Relaxed structures from a DFT study of these cases:
- the reaction HfCl4 → HfCl3* + Cl* at a full inhibitor layer of butylphosphonic acid (bound by BuPO3H2 + OH* → PC4H10O3* + H2O; 3.3 per nm²), less one molecule per cell, on amorphous HfO2 with 6.7 OH per nm²
- HfCl4 adsorbed on a full inhibitor layer of butylphosphonic acid (bound by BuPO3H2 + OH* → PC4H10O3* + H2O; 3.3 per nm²), less one molecule per cell, on amorphous HfO2 with 6.7 OH per nm²
- the reaction O-H* + HfCl4 → O-HfCl3* + HCl at a full inhibitor layer of butylphosphonic acid (bound by BuPO3H2 + OH* → PC4H10O3* + H2O; 3.3 per nm²), less one molecule per cell, on amorphous HfO2 with 6.7 OH per nm²
- the reaction [C4H9O3P]H* + HfCl4 → [C4H9O3P]HfCl3* + HCl at a full inhibitor layer of butylphosphonic acid (bound by BuPO3H2 + OH* → PC4H10O3* + H2O; 3.3 per nm²), less one molecule per cell, on amorphous HfO2 with 6.7 OH per nm²
- the reaction HfCl4 → HfCl3* + Cl* at a full inhibitor layer of butylphosphonic acid (bound by BuPO3H2 + OH* → PC4H10O3* + H2O; 3.3 per nm²) on amorphous HfO2 with 6.7 OH per nm²
- the reaction [C4H10O3P]H* + HfCl4 → [C4H10O3P]HfCl3* + HCl at a full inhibitor layer of butylphosphonic acid (bound by BuPO3H2 + OH* → PC4H10O3* + H2O; 3.3 per nm²) on amorphous HfO2 with 6.7 OH per nm²
- HfCl4 adsorbed on a full inhibitor layer of butylphosphonic acid (bound by BuPO3H2 + OH* → PC4H10O3* + H2O; 3.3 per nm²) on amorphous HfO2 with 6.7 OH per nm²
- the reaction O-H* + HfCl4 → O-HfCl3* + HCl at a full inhibitor layer of butylphosphonic acid (bound by BuPO3H2 + OH* → PC4H10O3* + H2O; 3.3 per nm²) on amorphous HfO2 with 6.7 OH per nm²

They can include metastable forms and reference structures, such as a clean host or a free molecule. Learned potentials proposed many of the starting structures, and made any amorphous part.

A slab (C12Cl4H41Hf29O69P3), relaxed in r2SCAN+rVV10 with the first 49 atoms held:
158
Lattice="11.0452 0 0 -0.3012 10.8186 0 0 0 32.5" pbc="T T F"
H 3.936 6.808 6
O 4.147 7.473 6.655
H 0.503 1.544 7.021
H 2.618 3.776 7.005
O 1.034 0.885 7.479
O 1.971 3.436 7.627
H 6.892 8.544 7.691
O 1.544 9.102 7.869
O 9.528 8.735 8.066
Hf 3.057 7.979 8.209
H 4.377 10.627 8.22
O 2.018 6.307 8.3
O 4.565 9.685 8.312
O 6.901 8.257 8.61
Hf -0.088 9.996 8.559
O 10.165 4.413 8.75
Hf 2.333 1.742 8.914
O 4.261 1.958 8.916
Hf 1.026 4.792 8.981
H 6.879 6.044 8.958
O 9.872 0.572 9.287
O 6.962 5.309 9.578
O 7.571 2.533 9.751
Hf 8.725 8.243 9.782
O 1.72 0.124 9.932
Hf 5.617 9.168 10.042
O 1.548 3.061 10.13
Hf 8.717 4.309 10.109
O 3.958 7.954 10.117
Hf 5.618 2.347 10.356
O 9.403 6.454 10.389
O 10.53 9.066 10.431
O 5.564 0.263 10.567
Hf 8.797 1.012 10.78
O 7.66 9.826 10.836
O 0.983 5.385 10.872
O 5.046 4.194 10.951
O 6.887 7.56 10.973
O 9.74 2.813 11.216
Hf 6.206 5.764 11.69
O 1.466 8.172 11.661
Hf 0.733 10.249 11.7
Hf -0.152 6.857 11.828
Hf 0.517 3.438 11.92
O 7.726 4.499 11.956
O 4.279 2.079 12.061
O 6.846 1.814 12.203
Hf 3.387 7.977 12.179
O 5.192 9.052 12.168
O 9.932 0.17 12.263
O 0.969 1.453 12.319
O 4.209 6.093 12.384
O 10.35 5.025 12.636
O 2.811 10.128 12.557
Hf 5.177 0.295 12.661
Hf 4.017 4.004 12.75
O 9.393 8.09 12.76
Hf 7.376 8.717 12.753
O 2.141 3.769 13.19
O 6.757 6.857 13.4
O 6.673 10.459 13.55
Hf 7.439 3.057 13.667
O 0.435 9.872 13.684
O 0.4 6.879 13.908
Hf 10.776 1.052 13.981
O 5.596 4.024 14.001
O -0.017 3.117 14.214
O 3.118 8.051 14.25
O 8.826 1.715 14.298
O 4.302 0.327 14.51
O 8.227 4.795 14.503
Hf 10.232 5.063 14.668
Hf 10.151 8.534 14.708
Hf 2.194 10.092 14.71
O 7.934 8.696 14.839
O 1.606 1.146 15.021
H 4.785 6.989 15.013
O 3.294 5.066 15.076
O 6.527 1.807 15.207
Hf 7.95 0.074 15.274
Hf 1.864 3.295 15.281
Hf 7.45 6.59 15.292
O 9.655 10.463 15.319
Hf 1.935 6.839 15.385
O 9.482 6.795 15.63
O 0.915 5.113 15.731
O 5.353 6.543 15.66
O 0.963 8.602 15.789
O 3.772 2.733 15.949
Hf 4.946 4.469 16.069
Hf 4.955 1.08 16.227
O 5.901 10.211 16.336
O 9.686 3.977 16.59
O 6.928 4.999 16.657
O 3.026 10.328 16.717
H 7.73 4.456 16.752
H 6.088 9.538 16.998
O 0.931 2.99 17.145
O 2.627 6.903 17.338
O 7.194 7.684 17.303
H 6.798 2.76 17.466
O 5.841 2.703 17.604
P 10.703 3.668 17.688
H 6.343 7.437 17.747
Cl 8.305 0.648 17.786
O 4.249 5.061 17.935
H 7.889 7.548 17.96
H 9.659 6.638 18.115
H 10.723 10.075 18.086
H 1.4 1.13 18.177
O 4.305 0.906 18.349
H 0.764 5.72 18.257
P 2.961 10.512 18.265
H 9.549 1.978 18.426
P 3.655 6.408 18.351
O 4.827 7.452 18.458
C -0.016 5.107 18.704
H 4.367 8.365 18.721
C 1.704 0.308 18.83
O 10.08 2.733 18.783
H 8.868 5.267 18.887
C 9.745 5.92 18.94
C 0.289 10.078 18.992
H 0.717 9.073 19.088
O 3.437 9.359 19.078
Hf 5.428 2.17 19.607
H 0.359 4.712 19.653
H 1.944 0.758 19.8
H 8.295 8.21 19.768
H 2.388 5.363 20.038
C 2.932 6.307 19.981
H 2.204 7.121 20.053
H 10.485 0.622 20.196
H 9.552 9.816 20.167
C 10.479 10.388 20.221
Cl 6.976 3.821 20.275
C 9.716 6.64 20.282
H 7.551 6.732 20.414
H 10.568 7.324 20.356
C 8.413 7.4 20.496
Cl 3.516 2.89 20.729
Cl 6.264 0.375 20.817
H 4.737 5.642 20.971
H 9.839 5.899 21.08
C 3.959 6.399 21.112
H 4.455 7.373 21.073
H 8.377 7.872 21.479
C 0.143 10.083 21.536
H 0.414 9.026 21.601
H 1.063 10.661 21.652
H 10.55 10.317 22.389
H 2.789 5.249 22.501
C 3.31 6.213 22.477
H 2.544 6.984 22.619
H 5.087 5.495 23.484
C 4.331 6.275 23.604
H 4.846 7.239 23.61
H 3.862 6.14 24.579

A slab (C12Cl4H41Hf29O69P3), relaxed in r2SCAN+rVV10 with the first 49 atoms held:
158
Lattice="11.0452 0 0 -0.3012 10.8186 0 0 0 32.5" pbc="T T F"
H 3.936 6.808 6
O 4.147 7.473 6.655
H 0.503 1.544 7.021
H 2.618 3.776 7.005
O 1.034 0.885 7.479
O 1.971 3.436 7.627
H 6.892 8.544 7.691
O 1.544 9.102 7.869
O 9.528 8.735 8.066
Hf 3.057 7.979 8.209
H 4.377 10.627 8.22
O 2.018 6.307 8.3
O 4.565 9.685 8.312
O 6.901 8.257 8.61
Hf -0.088 9.996 8.559
O 10.165 4.413 8.75
Hf 2.333 1.742 8.914
O 4.261 1.958 8.916
Hf 1.026 4.792 8.981
H 6.879 6.044 8.958
O 9.872 0.572 9.287
O 6.962 5.309 9.578
O 7.571 2.533 9.751
Hf 8.725 8.243 9.782
O 1.72 0.124 9.932
Hf 5.617 9.168 10.042
O 1.548 3.061 10.13
Hf 8.717 4.309 10.109
O 3.958 7.954 10.117
Hf 5.618 2.347 10.356
O 9.403 6.454 10.389
O 10.53 9.066 10.431
O 5.564 0.263 10.567
Hf 8.797 1.012 10.78
O 7.66 9.826 10.836
O 0.983 5.385 10.872
O 5.046 4.194 10.951
O 6.887 7.56 10.973
O 9.74 2.813 11.216
Hf 6.206 5.764 11.69
O 1.466 8.172 11.661
Hf 0.733 10.249 11.7
Hf -0.152 6.857 11.828
Hf 0.517 3.438 11.92
O 7.726 4.499 11.956
O 4.279 2.079 12.061
O 6.846 1.814 12.203
Hf 3.387 7.977 12.179
O 5.192 9.052 12.168
O 9.931 0.17 12.262
O 0.968 1.453 12.318
O 4.208 6.092 12.385
O 10.349 5.025 12.637
O 2.811 10.128 12.557
Hf 5.181 0.296 12.66
Hf 4.013 4.003 12.75
O 9.392 8.089 12.761
Hf 7.375 8.718 12.755
O 2.138 3.765 13.195
O 6.754 6.858 13.401
O 6.672 10.458 13.555
Hf 7.437 3.054 13.673
O 0.437 9.869 13.681
O 0.404 6.876 13.908
Hf 10.774 1.052 13.979
O 5.591 4.023 14.004
O -0.021 3.115 14.215
O 3.118 8.054 14.249
O 8.825 1.716 14.3
O 4.301 0.34 14.506
O 8.225 4.795 14.504
Hf 10.231 5.063 14.669
Hf 10.15 8.535 14.706
Hf 2.198 10.092 14.701
O 7.931 8.696 14.842
O 1.606 1.143 15.018
H 4.778 7.004 15.023
O 3.291 5.078 15.071
O 6.529 1.808 15.219
Hf 7.951 0.076 15.283
Hf 1.854 3.286 15.287
Hf 7.448 6.59 15.292
O 9.655 10.461 15.306
Hf 1.936 6.836 15.381
O 9.481 6.796 15.625
O 0.914 5.109 15.74
O 5.349 6.549 15.663
O 0.961 8.602 15.792
O 3.767 2.741 15.935
Hf 4.938 4.477 16.057
Hf 4.945 1.084 16.229
O 5.905 10.234 16.359
O 9.678 3.991 16.593
O 6.914 5.003 16.656
O 3.05 10.315 16.699
H 7.714 4.458 16.766
H 6.069 9.511 16.974
O 0.903 2.959 17.144
O 2.668 6.923 17.32
O 7.186 7.692 17.289
H 6.774 2.739 17.533
O 5.807 2.707 17.604
P 10.69 3.664 17.69
Cl 8.369 0.592 17.789
H 6.36 7.409 17.761
H 7.901 7.651 17.938
O 4.209 5.025 17.95
H 9.621 6.5 17.982
H 0.821 5.673 18.23
H 0.649 10.196 18.165
P 2.964 10.482 18.247
O 4.169 0.981 18.343
H 9.554 1.964 18.442
P 3.658 6.398 18.356
H 1.372 1.052 18.5
O 4.868 7.395 18.477
C 0.02 5.1 18.695
H 4.447 8.331 18.712
C 1.604 0.017 18.773
O 10.042 2.754 18.79
C 9.832 5.979 18.923
O 3.576 9.387 19.047
H 8.961 5.353 19.145
H 8.678 8.596 19.42
Hf 5.164 2.374 19.582
H 0.386 4.703 19.647
H 2.168 7.211 19.947
H -0.157 7.614 19.858
H 2.308 5.457 20.047
C 2.88 6.38 19.964
C 10.01 6.987 20.054
H 10.005 10.51 20.133
C 8.78 7.871 20.237
Cl 6.65 4.089 20.252
H 7.868 7.268 20.294
C 1.105 10.568 20.27
H 1.264 9.502 20.465
H 10.948 1.244 20.613
Cl 3.157 2.993 20.611
C 0.026 0.167 20.757
H 2.171 0.277 20.85
Cl 6.074 0.672 20.857
H 10.216 6.444 20.984
H 4.588 5.736 21.127
H 4.361 7.478 21.082
C 3.83 6.524 21.153
H 8.836 8.464 21.151
C 10.551 10.626 22.22
H 10.679 9.552 22.385
H 2.534 5.505 22.531
C 3.069 6.46 22.472
H 2.305 7.246 22.484
H 9.85 0.082 22.553
H 0.526 0.324 22.861
H 4.512 7.572 23.646
H 4.748 5.823 23.683
C 3.991 6.611 23.673
H 3.438 6.557 24.612

A slab (C12H41Hf28O69P3), relaxed in r2SCAN+rVV10 with the first 49 atoms held:
153
Lattice="11.0452 0 0 -0.3012 10.8186 0 0 0 32.5" pbc="T T F"
H 3.936 6.808 6
O 4.147 7.473 6.655
H 0.503 1.544 7.021
H 2.618 3.776 7.005
O 1.034 0.885 7.479
O 1.971 3.436 7.627
H 6.892 8.544 7.691
O 1.544 9.102 7.869
O 9.528 8.735 8.066
Hf 3.057 7.979 8.209
H 4.377 10.627 8.22
O 2.018 6.307 8.3
O 4.565 9.685 8.312
O 6.901 8.257 8.61
Hf -0.088 9.996 8.559
O 10.165 4.413 8.75
Hf 2.333 1.742 8.914
O 4.261 1.958 8.916
Hf 1.026 4.792 8.981
H 6.879 6.044 8.958
O 9.872 0.572 9.287
O 6.962 5.309 9.578
O 7.571 2.533 9.751
Hf 8.725 8.243 9.782
O 1.72 0.124 9.932
Hf 5.617 9.168 10.042
O 1.548 3.061 10.13
Hf 8.717 4.309 10.109
O 3.958 7.954 10.117
Hf 5.618 2.347 10.356
O 9.403 6.454 10.389
O 10.53 9.066 10.431
O 5.564 0.263 10.567
Hf 8.797 1.012 10.78
O 7.66 9.826 10.836
O 0.983 5.385 10.872
O 5.046 4.194 10.951
O 6.887 7.56 10.973
O 9.74 2.813 11.216
Hf 6.206 5.764 11.69
O 1.466 8.172 11.661
Hf 0.733 10.249 11.7
Hf -0.152 6.857 11.828
Hf 0.517 3.438 11.92
O 7.726 4.499 11.956
O 4.279 2.079 12.061
O 6.846 1.814 12.203
Hf 3.387 7.977 12.179
O 5.192 9.052 12.168
O 9.938 0.156 12.269
O 0.981 1.448 12.304
O 4.208 6.098 12.368
O 10.355 5.029 12.649
O 2.815 10.146 12.574
Hf 5.154 0.303 12.672
Hf 7.397 8.699 12.734
Hf 4.021 4.01 12.756
O 9.403 8.086 12.772
O 2.138 3.768 13.167
O 6.763 6.869 13.395
O 6.692 10.454 13.495
Hf 7.45 3.088 13.643
O 0.435 9.875 13.693
O 0.38 6.88 13.939
Hf 10.82 1.052 13.959
O 5.629 4.086 13.955
O 8.876 1.748 14.234
O 0.007 3.113 14.183
O 3.094 8.037 14.237
O 8.212 4.848 14.5
O 4.409 0.243 14.568
Hf 10.22 5.076 14.686
Hf 10.173 8.549 14.738
Hf 2.248 10.08 14.72
O 7.943 8.745 14.837
O 1.64 1.112 15.009
O 3.261 5.095 15.028
H 4.764 6.99 14.958
Hf 7.933 0.144 15.136
O 6.571 1.805 15.126
Hf 1.871 3.316 15.239
Hf 7.439 6.627 15.302
Hf 1.936 6.812 15.407
O 9.66 10.532 15.423
O 5.335 6.578 15.624
O 3.786 2.726 15.697
O 9.475 6.818 15.667
O 0.894 5.086 15.784
O 0.96 8.623 15.799
Hf 4.963 4.484 16.037
Hf 4.995 1.177 16.308
O 9.612 3.847 16.454
O 6.905 5.126 16.693
O 3.219 10.164 16.704
O 6.325 10.597 16.718
H 10.113 0.839 16.84
H 7.551 4.417 16.826
O 0.83 2.792 17.05
H 6.335 9.699 17.087
O 5.763 2.877 17.324
O 2.613 6.987 17.336
O 7.027 7.804 17.321
P 10.399 2.963 17.396
O 9.734 1.511 17.456
O 4.113 5.016 17.816
H 6.183 7.488 17.766
H 1.231 0.617 17.909
H 7.728 7.7 17.975
H 5.385 2.962 18.206
P 3.067 10.521 18.211
O 4.179 0.998 18.307
P 3.61 6.373 18.332
H 9.196 5.433 18.476
H -0.113 5.562 18.455
H 0.878 9.778 18.526
O 4.762 7.337 18.618
C 1.359 10.755 18.648
H 4.168 8.59 18.875
C 10.096 5.146 19.029
C 10.189 3.617 19.055
O 3.613 9.444 19.162
H 9.283 3.18 19.486
H 1.81 5.463 19.514
H -0.012 3.28 19.665
H 10.431 0.874 19.821
C 2.709 5.999 19.836
H 10.802 7.697 19.77
H 9.043 7.606 19.89
C 1.489 0.485 20.068
H 1.836 1.525 20.086
H 3.893 4.264 20.295
H 2.383 6.94 20.29
C 10.065 5.765 20.419
C 9.978 7.284 20.358
C 0.047 0.409 20.557
H 10.491 10.175 20.606
C 3.5 5.14 20.822
H 1.831 10.753 20.763
H 9.216 5.362 20.981
H -0.081 5.472 20.971
H 4.366 5.699 21.19
H 10.012 7.733 21.352
H 1.776 4.132 21.605
C 10.91 1.063 21.919
H 0.119 2.125 21.882
C 2.65 4.668 21.996
H 9.88 0.981 22.269
H 3.777 2.869 22.423
H 2.257 5.535 22.539
H 0.511 0.599 22.668
C 3.417 3.758 22.945
H 4.285 4.271 23.364
H 2.792 3.427 23.776

A slab (C12H41Hf28O69P3), relaxed in r2SCAN+rVV10 with the first 49 atoms held:
153
Lattice="11.0452 0 0 -0.3012 10.8186 0 0 0 32.5" pbc="T T F"
H 3.936 6.808 6
O 4.147 7.473 6.655
H 0.503 1.544 7.021
H 2.618 3.776 7.005
O 1.034 0.885 7.479
O 1.971 3.436 7.627
H 6.892 8.544 7.691
O 1.544 9.102 7.869
O 9.528 8.735 8.066
Hf 3.057 7.979 8.209
H 4.377 10.627 8.22
O 2.018 6.307 8.3
O 4.565 9.685 8.312
O 6.901 8.257 8.61
Hf -0.088 9.996 8.559
O 10.165 4.413 8.75
Hf 2.333 1.742 8.914
O 4.261 1.958 8.916
Hf 1.026 4.792 8.981
H 6.879 6.044 8.958
O 9.872 0.572 9.287
O 6.962 5.309 9.578
O 7.571 2.533 9.751
Hf 8.725 8.243 9.782
O 1.72 0.124 9.932
Hf 5.617 9.168 10.042
O 1.548 3.061 10.13
Hf 8.717 4.309 10.109
O 3.958 7.954 10.117
Hf 5.618 2.347 10.356
O 9.403 6.454 10.389
O 10.53 9.066 10.431
O 5.564 0.263 10.567
Hf 8.797 1.012 10.78
O 7.66 9.826 10.836
O 0.983 5.385 10.872
O 5.046 4.194 10.951
O 6.887 7.56 10.973
O 9.74 2.813 11.216
Hf 6.206 5.764 11.69
O 1.466 8.172 11.661
Hf 0.733 10.249 11.7
Hf -0.152 6.857 11.828
Hf 0.517 3.438 11.92
O 7.726 4.499 11.956
O 4.279 2.079 12.061
O 6.846 1.814 12.203
Hf 3.387 7.977 12.179
O 5.192 9.052 12.168
O 9.944 0.153 12.262
O 0.979 1.452 12.303
O 4.208 6.098 12.367
O 2.818 10.147 12.574
Hf 5.156 0.304 12.672
O 10.36 5.028 12.659
Hf 7.394 8.7 12.738
Hf 4.02 4.012 12.762
O 9.403 8.086 12.77
O 2.134 3.754 13.17
O 6.772 6.863 13.397
O 6.691 10.456 13.504
Hf 7.455 3.091 13.641
O 0.441 9.874 13.688
O 0.383 6.874 13.936
Hf 10.821 1.05 13.952
O 5.632 4.084 13.956
O 8.876 1.743 14.216
O -0.007 3.112 14.209
O 3.107 8.039 14.233
O 8.227 4.83 14.521
O 4.414 0.243 14.572
Hf 10.231 5.081 14.704
Hf 10.174 8.546 14.727
Hf 2.253 10.079 14.72
O 7.942 8.744 14.837
O 1.645 1.108 14.997
O 3.273 5.092 15.004
H 4.767 6.995 14.955
Hf 7.938 0.151 15.143
O 6.578 1.812 15.136
Hf 1.871 3.304 15.239
Hf 7.441 6.627 15.307
Hf 1.947 6.807 15.386
O 9.668 10.515 15.402
O 5.335 6.581 15.622
O 3.787 2.726 15.704
O 9.478 6.825 15.667
O 0.916 5.078 15.783
O 0.966 8.619 15.782
Hf 4.961 4.488 16.039
Hf 5.002 1.179 16.308
O 9.643 3.987 16.606
H 10.098 0.834 16.714
O 6.895 5.127 16.688
O 3.21 10.175 16.718
O 6.324 10.594 16.721
H 7.553 4.435 16.847
O 0.808 2.737 17.018
H 6.328 9.689 17.074
O 9.619 1.538 17.215
O 5.758 2.886 17.337
O 2.619 7.011 17.302
O 7.016 7.804 17.313
P 10.389 2.935 17.392
O 4.095 5.032 17.815
H 6.177 7.484 17.757
H 1.211 0.494 17.851
H 7.715 7.737 17.977
H 5.357 2.941 18.213
H 0.848 8.744 18.18
H 9.764 10.011 18.23
P 3.08 10.539 18.228
O 4.182 1.023 18.304
P 3.581 6.388 18.323
O 4.737 7.344 18.626
H 8.664 5.375 18.671
H 9.684 7.566 18.717
C 1.37 10.772 18.684
H 4.178 8.583 18.879
H 8.109 2.932 19.025
C 0.654 9.456 18.988
C 10.264 3.214 19.154
O 3.653 9.471 19.169
C 10.196 9.622 19.157
H 3.212 3.443 19.444
H 10.917 4.058 19.399
H 6.355 4.783 19.396
H 1.653 0.631 19.545
H 1.653 5.711 19.515
C 9.531 8.302 19.515
H 10.705 2.328 19.618
C 8.833 3.471 19.647
C 8.492 4.956 19.668
H 8.46 8.424 19.703
C 2.636 6.086 19.821
H 1.078 9.027 19.901
H 9.983 10.371 19.929
C 7.061 5.218 20.106
H 6.835 6.285 20.165
H 9.192 5.464 20.341
H 2.476 7.07 20.269
H 9.962 7.873 20.423
C 3.025 3.65 20.501
H 8.723 3.068 20.659
H 1.957 3.461 20.663
C 3.312 5.119 20.803
H 4.393 5.291 20.802
H 3.63 1.663 21.145
H 6.87 4.785 21.092
H 4.922 2.854 21.178
C 3.854 2.708 21.363
H 2.974 5.346 21.819
H 3.675 2.882 22.427

A slab (C12Cl4H41Hf29O69P3), relaxed in r2SCAN+rVV10 with the first 49 atoms held:
158
Lattice="11.0452 0 0 -0.3012 10.8186 0 0 0 32.5" pbc="T T F"
H 3.936 6.808 6
O 4.147 7.473 6.655
H 0.503 1.544 7.021
H 2.618 3.776 7.005
O 1.034 0.885 7.479
O 1.971 3.436 7.627
H 6.892 8.544 7.691
O 1.544 9.102 7.869
O 9.528 8.735 8.066
Hf 3.057 7.979 8.209
H 4.377 10.627 8.22
O 2.018 6.307 8.3
O 4.565 9.685 8.312
O 6.901 8.257 8.61
Hf -0.088 9.996 8.559
O 10.165 4.413 8.75
Hf 2.333 1.742 8.914
O 4.261 1.958 8.916
Hf 1.026 4.792 8.981
H 6.879 6.044 8.958
O 9.872 0.572 9.287
O 6.962 5.309 9.578
O 7.571 2.533 9.751
Hf 8.725 8.243 9.782
O 1.72 0.124 9.932
Hf 5.617 9.168 10.042
O 1.548 3.061 10.13
Hf 8.717 4.309 10.109
O 3.958 7.954 10.117
Hf 5.618 2.347 10.356
O 9.403 6.454 10.389
O 10.53 9.066 10.431
O 5.564 0.263 10.567
Hf 8.797 1.012 10.78
O 7.66 9.826 10.836
O 0.983 5.385 10.872
O 5.046 4.194 10.951
O 6.887 7.56 10.973
O 9.74 2.813 11.216
Hf 6.206 5.764 11.69
O 1.466 8.172 11.661
Hf 0.733 10.249 11.7
Hf -0.152 6.857 11.828
Hf 0.517 3.438 11.92
O 7.726 4.499 11.956
O 4.279 2.079 12.061
O 6.846 1.814 12.203
Hf 3.387 7.977 12.179
O 5.192 9.052 12.168
O 9.946 0.145 12.255
O 0.971 1.452 12.291
O 4.205 6.096 12.368
O 10.358 5.034 12.65
O 2.822 10.15 12.577
Hf 5.154 0.301 12.679
Hf 7.396 8.701 12.736
Hf 4.017 4.013 12.757
O 9.407 8.081 12.778
O 2.136 3.743 13.184
O 6.761 6.866 13.388
O 6.699 10.454 13.501
Hf 7.451 3.089 13.638
O 0.447 9.872 13.688
Hf 10.81 1.05 13.943
O 0.401 6.863 13.948
O 5.616 4.065 13.965
O 8.866 1.739 14.2
O -0.023 3.117 14.189
O 3.11 8.037 14.251
O 8.225 4.842 14.488
O 4.428 0.222 14.589
Hf 10.232 5.083 14.692
Hf 10.186 8.537 14.731
Hf 2.244 10.096 14.725
O 7.939 8.732 14.842
O 1.633 1.133 14.953
O 3.27 5.084 15.028
H 4.771 7.018 14.974
Hf 7.947 0.144 15.144
O 6.571 1.802 15.129
Hf 1.852 3.288 15.241
Hf 7.449 6.621 15.283
Hf 1.951 6.8 15.425
O 9.669 10.498 15.376
O 5.344 6.592 15.63
O 9.483 6.82 15.658
O 3.751 2.717 15.805
O 0.904 5.061 15.794
O 0.993 8.617 15.787
Hf 4.961 4.493 16.05
Hf 5.028 1.188 16.323
O 9.565 3.993 16.566
O 6.906 5.128 16.666
O 3.026 10.494 16.747
O 6.312 10.557 16.689
H 10.043 0.816 16.81
H 7.583 4.455 16.834
O 0.687 2.698 16.99
O 9.472 1.543 17.14
H 6.3 9.676 17.095
O 5.789 2.883 17.34
O 7.014 7.757 17.33
P 10.271 2.928 17.368
O 2.548 6.867 17.401
H 0.079 10.409 17.508
O 4.204 5.043 17.84
H 6.342 7.21 17.768
H 7.736 7.847 17.97
H 8.965 9.233 18.059
H 5.435 2.994 18.231
P 3.044 10.648 18.293
H 0.9 9.21 18.44
O 4.543 0.802 18.462
H 1.578 1.413 18.503
P 3.225 6.029 18.495
C 0.435 10.197 18.521
H 8.862 5.594 18.577
H 1.756 4.237 18.652
C 1.794 0.425 18.907
H 7.927 3.258 18.895
H 9.984 8.019 18.861
C 9.41 8.938 19.019
O 3.324 9.326 18.972
C 10.097 3.203 19.127
H 5.632 0 19.313
H 6.457 5.372 19.254
H 10.843 3.936 19.43
C 2.024 5.029 19.36
C 8.698 3.681 19.549
H 1.136 5.647 19.517
O 3.994 6.886 19.503
C 10.319 10.062 19.492
H 10.046 0.172 19.564
H 10.37 2.26 19.609
C 8.597 5.204 19.567
H 8.611 8.736 19.734
H 1.913 0.496 19.993
H 3.638 2.725 20.031
C 7.213 5.678 19.981
Cl 6.102 9.92 19.983
H 4.586 4.203 20.15
H 7.163 6.765 20.09
H 9.348 5.594 20.264
H 10.706 9.838 20.489
H 8.484 3.301 20.552
C 3.797 3.624 20.64
C 2.518 4.454 20.695
Hf 3.689 8.471 20.806
H 6.925 5.267 20.952
H 1.714 3.842 21.12
Cl 1.51 7.757 21.342
H 2.666 5.279 21.396
Cl 3.354 10.587 21.881
H 5.158 2.612 21.999
C 4.268 3.242 22.036
Cl 5.155 7.495 22.375
H 3.501 2.683 22.576
H 4.505 4.138 22.614
